Relaxed point defects in Al2MgO4 (Cmm2)

Each is one defect in a periodic cell, named by the atoms that it adds and removes. Nearby atoms may have rearranged, and its site needn't be the most stable one. Unless it was free, the lattice is the bulk crystal's, which may come from another functional.

Br in place of one O atom (Al32BrMg16O63, charge +1), loosely relaxed in r2SCAN:
112
Lattice="0 11.3872 0 11.4182 0 0 5.7091 5.6936 -8.1308" pbc="T T T"
O 5.709 7.274 -8.126
Al 10.011 8.573 -8.097
Al 12.824 8.573 -8.097
Al 7.113 14.229 -8.113
Al 9.987 14.212 -8.092
Al 12.848 14.213 -8.092
Al 15.722 14.228 -8.114
O 11.417 15.509 -8.08
O 8.56 15.568 -8.123
O 14.276 15.568 -8.123
O 11.418 7.325 -7.965
O 5.708 9.808 -8.029
O 11.418 9.821 -8.021
O 5.709 12.959 -8.001
O 11.418 12.982 -8.031
O 5.708 15.487 -8.026
Al 8.561 5.692 -7.138
Al 14.276 5.691 -7.139
Al 8.575 11.376 -7.143
Al 14.26 11.376 -7.143
Al 5.709 7.096 -6.325
O 4.428 8.518 -6.29
O 6.989 8.519 -6.29
O 4.393 5.71 -6.194
O 7.025 5.71 -6.192
O 10.117 8.543 -6.221
O 12.718 8.544 -6.221
O 10.081 11.395 -6.197
O 12.754 11.395 -6.196
O 4.415 14.222 -6.233
O 7.003 14.221 -6.233
O 10.138 14.255 -6.249
O 12.697 14.255 -6.249
O 10.07 5.688 -6.121
O 12.765 5.688 -6.122
Al 11.418 7.17 -6.092
Al 5.708 9.927 -6.136
Al 11.417 9.957 -6.104
O 4.346 11.381 -6.115
O 7.07 11.382 -6.115
Al 5.709 12.837 -6.123
Al 11.417 12.82 -6.121
Al 5.709 15.615 -6.129
Al 11.417 15.637 -6.13
Mg 8.535 8.515 -5.056
Mg 14.298 8.514 -5.056
Mg 8.587 14.184 -5.076
Mg 14.248 14.184 -5.078
O 5.708 4.315 -4.309
O 11.417 4.445 -4.26
O 11.418 10.008 -4.286
O 5.708 10.209 -4.287
O 5.709 12.65 -4.267
O 11.418 12.764 -4.303
O 11.417 6.922 -4.247
Mg 4.158 5.52 -4.085
Mg 7.257 5.521 -4.084
Al 4.268 11.397 -4.088
Al 7.148 11.395 -4.089
Mg 9.985 11.377 -4.073
Mg 12.85 11.377 -4.072
Al 10.012 5.673 -4.028
Al 12.822 5.672 -4.028
O 8.749 4.303 -3.907
O 14.085 4.302 -3.907
O 8.706 6.966 -3.921
O 14.127 6.966 -3.921
Br 5.706 7.37 -3.924
O 2.988 10.052 -3.914
O 8.428 10.052 -3.914
O 2.994 12.693 -3.892
O 8.422 12.692 -3.891
Mg 5.71 2.829 -3.066
Mg 11.419 2.851 -3.079
Mg 11.418 8.516 -3.079
Mg 5.71 9.39 -2.495
O 1.529 5.671 -2.113
O 9.886 5.672 -2.113
Al 2.841 7.081 -2.052
Al 8.575 7.081 -2.053
Al 8.584 9.952 -2.05
O 4.243 11.296 -2.126
O 7.174 11.294 -2.126
Al 2.819 4.257 -2.036
Al 8.598 4.256 -2.035
O 4.038 5.643 -2.02
O 7.378 5.642 -2.02
Al 2.833 9.954 -2.05
O 1.666 11.377 -2.018
O 9.75 11.377 -2.019
Al 2.88 12.781 -2.041
Al 8.537 12.781 -2.04
O 1.592 2.822 -1.859
O 9.825 2.822 -1.859
O 1.572 8.531 -1.852
O 9.845 8.531 -1.852
O 4.127 2.827 -1.842
O 7.29 2.826 -1.842
O 4.067 8.546 -1.795
O 7.35 8.545 -1.796
Mg 11.417 11.347 -1.066
Mg 5.708 5.711 -1.045
Mg 11.416 5.702 -0.982
Mg 5.709 11.509 -0.893
O 2.889 1.493 -0.028
O 8.527 1.493 -0.028
Al 1.412 2.848 -0.019
Al 10.005 2.848 -0.019
O 2.828 4.169 -0.017
O 8.589 4.169 -0.015
O 2.822 7.191 -0.008
O 8.594 7.19 -0.008

Br in place of one O atom (Al32BrMg16O63, charge -1), loosely relaxed in r2SCAN:
112
Lattice="0 11.3872 0 11.4182 0 0 5.7091 5.6936 -8.1308" pbc="T T T"
Al 12.8 8.507 -8.127
Al 15.716 8.521 -8.119
O 11.389 9.773 -8.063
O 8.531 12.908 -8.128
Al 7.142 14.243 -8.094
Al 9.972 14.231 -8.087
O 8.579 15.587 -8.123
O 11.369 7.249 -8.037
O 5.727 7.29 -8.05
O 5.704 9.823 -8.03
O 5.752 13.017 -8.022
O 11.368 13.042 -8.044
O 5.78 15.565 -8.03
O 11.348 15.585 -8.005
Br 14.294 12.602 -7.95
Al 8.553 5.724 -7.138
Al 14.271 5.705 -7.118
Al 8.549 11.383 -7.15
Al 14.197 10.7 -6.519
O 12.617 8.431 -6.263
O 10.083 8.522 -6.27
O 7.017 8.563 -6.264
O 4.382 5.687 -6.208
O 7.046 5.705 -6.195
O 4.484 8.483 -6.249
O 10.008 11.383 -6.186
O 12.494 11.41 -6.248
O 7.015 14.248 -6.225
O 4.459 14.284 -6.247
O 10.104 14.266 -6.226
O 12.663 14.297 -6.248
Al 5.724 4.279 -6.091
O 10.048 5.691 -6.095
O 12.755 5.678 -6.104
Al 5.727 7.136 -6.121
Al 11.371 7.131 -6.134
Al 5.728 9.938 -6.107
Al 11.368 9.934 -6.121
O 4.574 11.415 -6.055
O 7.115 11.392 -6.078
Al 5.74 12.848 -6.095
Al 11.368 12.825 -6.108
Al 11.394 15.645 -6.094
Mg 8.554 8.583 -5.098
Mg 14.248 8.642 -5.073
Mg 14.265 14.227 -5.094
Mg 8.56 14.211 -5.04
O 5.699 4.319 -4.288
O 11.394 6.923 -4.255
O 5.725 7.073 -4.297
O 11.386 9.968 -4.293
O 11.415 12.766 -4.286
O 11.41 4.453 -4.244
O 5.76 10.128 -4.217
O 5.745 12.637 -4.21
Mg 4.273 5.717 -4.073
Mg 7.126 5.673 -4.093
Al 9.984 5.672 -4.056
Mg 12.877 11.311 -4.113
Mg 9.999 11.379 -4.07
Al 12.844 5.711 -4.047
O 8.682 7.015 -4.009
Al 4.286 11.344 -4.05
Al 7.153 11.385 -4.04
O 8.682 4.362 -3.917
O 14.137 4.382 -3.924
O 14.131 7.043 -3.919
O 8.451 10.057 -3.899
O 2.99 12.695 -3.941
O 8.455 12.692 -3.899
O 3.07 9.982 -3.693
Mg 5.691 2.84 -3.066
Mg 11.419 2.853 -3.073
Mg 5.645 8.549 -3.07
Mg 11.453 8.514 -3.071
O 9.865 5.71 -2.172
Al 8.551 7.121 -2.232
Al 2.833 4.302 -2.058
O 1.527 5.712 -2.118
O 7.327 5.703 -2.089
Al 2.838 7.126 -2.054
Al 8.555 9.991 -2.061
O 4.169 11.448 -2.08
O 7.271 11.371 -2.109
Al 2.862 12.809 -2.084
Al 8.556 4.268 -2.039
O 4.063 5.713 -2.019
Al 2.88 10.008 -1.956
O 1.644 11.409 -2.02
O 9.788 11.373 -2.016
Al 8.558 12.788 -2.048
O 7.278 2.815 -1.878
O 9.835 2.812 -1.873
O 1.585 2.851 -1.871
O 4.096 2.873 -1.873
O 7.287 8.546 -1.859
O 9.825 8.554 -1.858
O 4.121 8.527 -1.788
O 1.587 8.558 -1.814
Mg 5.72 5.712 -0.989
Mg 11.38 5.721 -0.983
Mg 5.717 11.423 -1.026
Mg 11.433 11.435 -1.047
O 8.556 4.065 -0.094
O 2.859 1.522 -0.023
O 8.531 1.465 -0.036
Al 1.395 2.86 -0.006
Al 4.284 2.85 -0.011
O 2.815 4.195 -0.046
Al 6.975 8.687 -0.004
Al 10.141 8.701 -0.004
O 8.537 9.888 -0.02

Br in place of one O atom (Al32BrMg16O63, atomic moments summing to 0.5 μB), loosely relaxed in r2SCAN:
112
Lattice="0 11.3872 0 11.4182 0 0 5.7091 5.6936 -8.1308" pbc="T T T"
Al 12.809 8.51 -8.129
Al 15.732 8.514 -8.126
Al 7.115 8.555 -8.124
Al 10.009 8.552 -8.127
Al 7.151 14.246 -8.099
Al 9.979 14.237 -8.098
O 5.728 7.295 -8.036
O 11.397 7.261 -8.021
O 5.705 9.829 -8.01
O 11.415 9.789 -8.036
Br 14.297 12.621 -7.971
O 5.751 13.006 -8.015
O 11.386 13.029 -8.035
O 5.782 15.555 -8.032
O 11.358 15.578 -8.01
Al 8.561 5.714 -7.14
Al 14.28 5.703 -7.123
Al 8.562 11.391 -7.144
Al 14.244 10.691 -6.588
O 10.111 8.526 -6.255
O 7.013 8.561 -6.252
O 12.673 14.297 -6.25
O 4.386 5.694 -6.207
O 7.051 5.703 -6.199
O 4.463 8.517 -6.242
O 12.662 8.478 -6.247
O 10.051 11.388 -6.194
O 7.016 14.236 -6.23
O 4.46 14.277 -6.248
O 10.118 14.259 -6.234
Al 5.737 4.275 -6.095
O 10.06 5.694 -6.099
O 12.767 5.691 -6.107
Al 5.726 7.133 -6.119
Al 11.399 7.137 -6.123
Al 5.744 9.933 -6.092
Al 11.374 9.936 -6.098
O 7.089 11.392 -6.091
O 12.615 11.362 -6.144
Al 5.725 12.845 -6.101
Al 11.403 12.825 -6.107
Al 11.394 15.647 -6.096
O 4.475 11.364 -6.008
Mg 8.565 8.579 -5.097
Mg 14.269 8.562 -5.057
Mg 8.569 14.216 -5.051
Mg 14.271 14.234 -5.09
O 5.707 4.319 -4.293
O 11.413 6.928 -4.254
O 5.719 7.075 -4.301
O 11.386 9.981 -4.274
O 11.41 12.78 -4.287
O 11.421 4.457 -4.246
O 5.752 10.136 -4.207
O 5.737 12.639 -4.221
Mg 4.281 5.701 -4.064
Mg 7.134 5.675 -4.104
Al 9.991 5.676 -4.07
Mg 9.992 11.391 -4.067
Al 12.852 5.7 -4.036
O 8.691 7.016 -4.01
Al 4.308 11.38 -4.011
Al 7.154 11.389 -4.033
Mg 12.83 11.367 -4.046
O 8.692 4.364 -3.924
O 14.143 4.373 -3.914
O 14.143 7.026 -3.907
O 8.448 10.063 -3.905
O 2.988 12.703 -3.932
O 8.449 12.7 -3.901
O 3.014 10.048 -3.816
Mg 5.705 2.85 -3.067
Mg 11.425 2.868 -3.069
Mg 5.682 8.542 -3.068
Mg 11.443 8.513 -3.066
O 9.874 5.708 -2.176
Al 8.562 7.12 -2.235
Al 2.843 4.296 -2.05
Al 8.567 4.276 -2.055
O 1.535 5.701 -2.108
O 7.336 5.7 -2.095
Al 8.562 9.994 -2.061
O 4.171 11.418 -2.097
O 7.27 11.379 -2.107
Al 2.869 12.811 -2.066
O 4.071 5.704 -2.01
Al 2.844 7.111 -2.046
Al 2.875 9.995 -2.008
O 1.65 11.405 -2.014
O 9.791 11.381 -2.014
Al 8.563 12.795 -2.048
O 1.592 2.848 -1.858
O 7.291 2.832 -1.869
O 9.839 2.827 -1.866
O 4.114 2.865 -1.859
O 7.3 8.544 -1.856
O 9.827 8.552 -1.855
O 4.121 8.539 -1.826
O 1.595 8.558 -1.834
Mg 5.729 5.708 -0.999
Mg 11.386 5.716 -0.985
Mg 5.715 11.426 -1.016
Mg 11.436 11.433 -1.033
O 8.572 4.066 -0.052
O 2.876 1.521 -0.018
O 8.54 1.475 -0.031
O 2.828 4.193 -0.025
O 2.833 7.212 -0.01
Al 6.989 8.688 -0.005
Al 10.14 8.697 -0.005
O 2.877 9.889 -0.004
O 8.545 9.887 -0.022

Br in place of one O atom (Al32BrMg16O63, charge +1), relaxed in HSE06:
112
Lattice="0 11.3872 0 11.4182 0 0 5.7091 5.6936 -8.1308" pbc="T T T"
O 5.709 7.275 -8.125
Al 10.011 8.573 -8.094
Al 12.824 8.572 -8.094
Al 7.113 14.229 -8.112
Al 9.989 14.214 -8.091
Al 12.847 14.214 -8.091
Al 15.723 14.229 -8.112
O 11.418 15.51 -8.08
O 8.559 15.567 -8.122
O 14.276 15.568 -8.122
O 11.418 7.326 -7.963
O 5.709 9.809 -8.027
O 11.418 9.818 -8.021
O 5.708 12.958 -8
O 11.418 12.984 -8.03
O 5.709 15.486 -8.025
Al 8.561 5.69 -7.141
Al 14.274 5.69 -7.141
Al 8.573 11.377 -7.145
Al 14.261 11.377 -7.145
Al 5.708 7.092 -6.326
O 4.429 8.515 -6.29
O 6.989 8.516 -6.289
O 4.389 5.71 -6.198
O 7.028 5.711 -6.197
O 10.118 8.542 -6.221
O 12.717 8.542 -6.221
O 10.078 11.394 -6.202
O 12.756 11.394 -6.202
O 4.415 14.222 -6.234
O 7.001 14.222 -6.234
O 10.139 14.254 -6.249
O 12.696 14.254 -6.249
O 10.068 5.689 -6.123
O 12.766 5.689 -6.123
Al 11.417 7.17 -6.093
Al 5.708 9.923 -6.137
Al 11.418 9.957 -6.106
O 4.345 11.378 -6.116
O 7.071 11.379 -6.117
Al 5.708 12.838 -6.122
Al 11.418 12.819 -6.123
Al 5.708 15.617 -6.128
Al 11.418 15.638 -6.134
Mg 8.536 8.515 -5.055
Mg 14.299 8.515 -5.055
Mg 8.586 14.184 -5.078
Mg 14.249 14.184 -5.078
O 5.708 4.315 -4.31
O 11.417 4.446 -4.264
O 11.417 10.005 -4.29
O 5.708 10.208 -4.289
O 5.708 12.65 -4.269
O 11.418 12.766 -4.306
O 11.417 6.922 -4.248
Mg 4.156 5.518 -4.084
Mg 7.259 5.52 -4.084
Al 4.269 11.396 -4.085
Al 7.148 11.397 -4.086
Mg 9.985 11.376 -4.076
Mg 12.85 11.376 -4.076
Al 10.012 5.673 -4.027
Al 12.822 5.672 -4.026
O 8.752 4.301 -3.906
O 14.082 4.301 -3.905
O 8.708 6.968 -3.92
O 14.126 6.967 -3.919
Br 5.705 7.381 -3.927
O 2.991 10.052 -3.913
O 8.425 10.053 -3.913
O 2.995 12.693 -3.89
O 8.421 12.693 -3.89
Mg 5.709 2.828 -3.067
Mg 11.418 2.853 -3.08
Mg 11.418 8.517 -3.08
Mg 5.71 9.387 -2.499
O 1.531 5.674 -2.113
O 9.886 5.674 -2.113
Al 2.842 7.081 -2.053
Al 8.575 7.081 -2.053
Al 2.836 9.954 -2.05
O 4.242 11.295 -2.125
O 7.175 11.294 -2.125
Al 2.817 4.258 -2.034
Al 8.6 4.258 -2.035
O 4.038 5.643 -2.017
O 7.379 5.643 -2.019
Al 8.582 9.954 -2.05
O 1.668 11.377 -2.019
O 9.749 11.377 -2.018
Al 2.881 12.781 -2.04
Al 8.536 12.781 -2.04
O 1.593 2.821 -1.857
O 9.824 2.821 -1.857
O 1.574 8.53 -1.851
O 9.843 8.531 -1.851
O 4.125 2.828 -1.839
O 7.291 2.828 -1.84
O 4.07 8.546 -1.794
O 7.348 8.545 -1.794
Mg 11.418 11.346 -1.064
Mg 5.709 5.711 -1.042
Mg 11.417 5.702 -0.983
Mg 5.708 11.509 -0.892
O 2.889 1.493 -0.026
O 8.528 1.492 -0.026
Al 1.411 2.85 -0.017
Al 10.005 2.85 -0.018
O 2.827 4.171 -0.015
O 8.589 4.171 -0.015
O 2.823 7.19 -0.008
O 8.594 7.189 -0.008

Br in place of one O atom (Al32BrMg16O63, atomic moments summing to 0.5 μB), loosely relaxed in HSE06:
112
Lattice="0 11.3872 0 11.4182 0 0 5.7091 5.6936 -8.1308" pbc="T T T"
O 5.709 7.282 -8.129
Al 10.011 8.574 -8.092
Al 12.824 8.574 -8.092
Al 7.113 14.229 -8.112
Al 9.987 14.215 -8.089
Al 12.849 14.215 -8.089
Al 15.722 14.229 -8.112
O 11.418 15.506 -8.081
O 8.559 15.566 -8.125
O 14.276 15.566 -8.125
O 11.417 7.331 -7.962
O 5.709 9.808 -8.025
O 11.418 9.822 -8.018
O 5.708 12.959 -8.002
O 11.417 12.985 -8.029
O 5.709 15.485 -8.026
Al 8.562 5.691 -7.134
Al 14.273 5.691 -7.134
Al 8.573 11.38 -7.137
Al 14.261 11.38 -7.137
Al 5.708 7.096 -6.333
O 4.43 8.52 -6.288
O 6.987 8.522 -6.287
O 4.396 5.712 -6.192
O 7.021 5.714 -6.19
O 10.119 8.547 -6.217
O 12.715 8.548 -6.217
O 10.082 11.396 -6.196
O 12.752 11.397 -6.196
O 4.418 14.221 -6.233
O 6.999 14.222 -6.234
O 10.141 14.254 -6.248
O 12.694 14.255 -6.248
O 10.073 5.691 -6.113
O 12.761 5.691 -6.114
Al 11.417 7.17 -6.09
Al 5.708 9.928 -6.134
Al 11.417 9.96 -6.103
O 4.348 11.381 -6.11
O 7.068 11.382 -6.111
Al 5.708 12.837 -6.122
Al 11.417 12.821 -6.119
Al 5.708 15.619 -6.128
Al 11.417 15.641 -6.128
Mg 8.536 8.516 -5.056
Mg 14.298 8.516 -5.057
Mg 8.585 14.187 -5.078
Mg 14.249 14.188 -5.078
O 5.708 4.318 -4.307
O 11.417 4.448 -4.256
O 11.417 10.01 -4.287
O 5.708 10.208 -4.284
O 5.709 12.65 -4.266
O 11.418 12.767 -4.303
O 11.417 6.926 -4.241
Mg 4.154 5.518 -4.086
Mg 7.263 5.517 -4.086
Al 4.268 11.398 -4.083
Al 7.148 11.398 -4.084
Mg 9.984 11.38 -4.072
Mg 12.851 11.38 -4.072
Al 10.011 5.674 -4.028
Al 12.823 5.674 -4.028
O 8.753 4.301 -3.9
O 14.081 4.302 -3.899
O 8.706 6.971 -3.915
O 14.128 6.97 -3.914
Br 5.704 7.367 -3.92
O 2.99 10.052 -3.909
O 8.426 10.053 -3.91
O 2.996 12.696 -3.887
O 8.42 12.696 -3.887
Mg 5.708 2.83 -3.064
Mg 11.418 2.853 -3.076
Mg 11.418 8.522 -3.076
Mg 5.709 9.395 -2.488
O 1.532 5.676 -2.112
O 9.885 5.677 -2.113
O 4.243 11.296 -2.126
O 7.174 11.294 -2.126
Al 2.818 4.261 -2.032
Al 8.598 4.26 -2.033
O 4.039 5.647 -2.018
O 7.378 5.646 -2.019
Al 2.841 7.082 -2.05
Al 8.575 7.082 -2.05
Al 2.834 9.956 -2.045
Al 8.583 9.956 -2.046
O 1.668 11.379 -2.017
O 9.749 11.379 -2.018
Al 2.881 12.784 -2.036
Al 8.536 12.784 -2.036
O 1.593 2.825 -1.856
O 9.823 2.825 -1.857
O 1.574 8.532 -1.85
O 9.843 8.532 -1.85
O 4.125 2.832 -1.837
O 7.291 2.832 -1.838
O 4.068 8.546 -1.793
O 7.349 8.544 -1.794
Mg 11.417 11.349 -1.063
Mg 5.709 5.711 -1.042
Mg 11.417 5.7 -0.983
Mg 5.709 11.512 -0.887
O 2.887 1.499 -0.025
O 8.529 1.498 -0.025
Al 1.413 2.851 -0.017
Al 10.003 2.852 -0.017
O 2.83 4.174 -0.013
O 8.586 4.174 -0.014
O 2.823 7.191 -0.007
O 8.593 7.191 -0.008
